Relaxed surfaces of LiPd2Na2 (I4/mmm)

Miller indices refer to the conventional cell with roughly a = 3.1 Å, c = 20.2 Å. A slab's termination, or an adsorbate's site, needn't be the most stable one. Unless it was free, the lattice is the bulk crystal's, which may come from another functional.

A (001) slab (1 Li, 2 Na and 2 Pd atoms), relaxed in RPBE:
5
Lattice="3.0526 0 0 0 3.0526 0 0 0 21.8079" pbc="T T F"
Na 0 0 7.387
Pd 1.526 1.526 9.403
Li 0 0 10.904
Pd 1.526 1.526 12.405
Na 0 0 14.421

A (001) slab with H added as an adsorbate (1 H, 4 Li, 8 Na and 8 Pd atoms), relaxed in RPBE with the first 12 atoms held:
21
Lattice="6.1051 0 0 0 6.1051 0 0 0 21.8079" pbc="T T F"
Na 0 0 6.137
Na 3.053 0 6.137
Na 0 3.053 6.137
Na 3.053 3.053 6.137
Pd 1.526 1.526 8.153
Pd 4.579 1.526 8.153
Pd 1.526 4.579 8.153
Pd 4.579 4.579 8.153
Li 0 0 9.654
Li 3.053 0 9.654
Li 0 3.053 9.654
Li 3.053 3.053 9.654
Pd 4.579 1.526 11.139
Pd 1.526 4.579 11.139
Pd 1.526 1.526 11.207
Pd 4.579 4.579 11.151
H 1.526 1.526 12.923
Na 3.074 3.074 13.18
Na 6.083 3.074 13.18
Na 3.074 6.083 13.18
Na 6.083 6.083 13.18

A (001) slab with H added as an adsorbate (1 H, 4 Li, 8 Na and 8 Pd atoms), relaxed in RPBE with the first 12 atoms held:
21
Lattice="6.1051 0 0 0 6.1051 0 0 0 21.8079" pbc="T T F"
Na 0 0 6.137
Na 3.053 0 6.137
Na 0 3.053 6.137
Na 3.053 3.053 6.137
Pd 1.526 1.526 8.153
Pd 4.579 1.526 8.153
Pd 1.526 4.579 8.153
Pd 4.579 4.579 8.153
Li 0 0 9.654
Li 3.053 0 9.654
Li 0 3.053 9.654
Li 3.053 3.053 9.654
Pd 4.579 4.579 11.084
Pd 4.579 1.526 11.176
Pd 1.526 4.579 11.176
Pd 1.526 1.526 11.251
Na 3.109 3.109 13.261
Na 6.049 3.109 13.261
Na 3.109 6.049 13.261
Na 6.049 6.049 13.261
H 4.579 4.579 14.366

A (001) slab with CO added as an adsorbate (1 C, 4 Li, 8 Na, 1 O and 8 Pd atoms), relaxed in RPBE with the first 12 atoms held:
22
Lattice="6.1051 0 0 0 6.1051 0 0 0 21.8079" pbc="T T F"
Na 0 0 6.137
Na 3.053 0 6.137
Na 0 3.053 6.137
Na 3.053 3.053 6.137
Pd 1.526 1.526 8.153
Pd 4.579 1.526 8.153
Pd 1.526 4.579 8.153
Pd 4.579 4.579 8.153
Li 0 0 9.654
Li 3.053 0 9.654
Li 0 3.053 9.654
Li 3.053 3.053 9.654
Pd 1.527 1.533 11.159
Pd 4.579 1.516 11.175
Pd 1.527 4.572 11.159
Pd 4.579 4.589 11.175
Na 0.011 0 13.211
Na 3.026 0 13.205
Na 0.003 3.053 13.187
Na 3.063 3.053 13.181
C 1.117 0 15.664
O 1.307 0 16.803
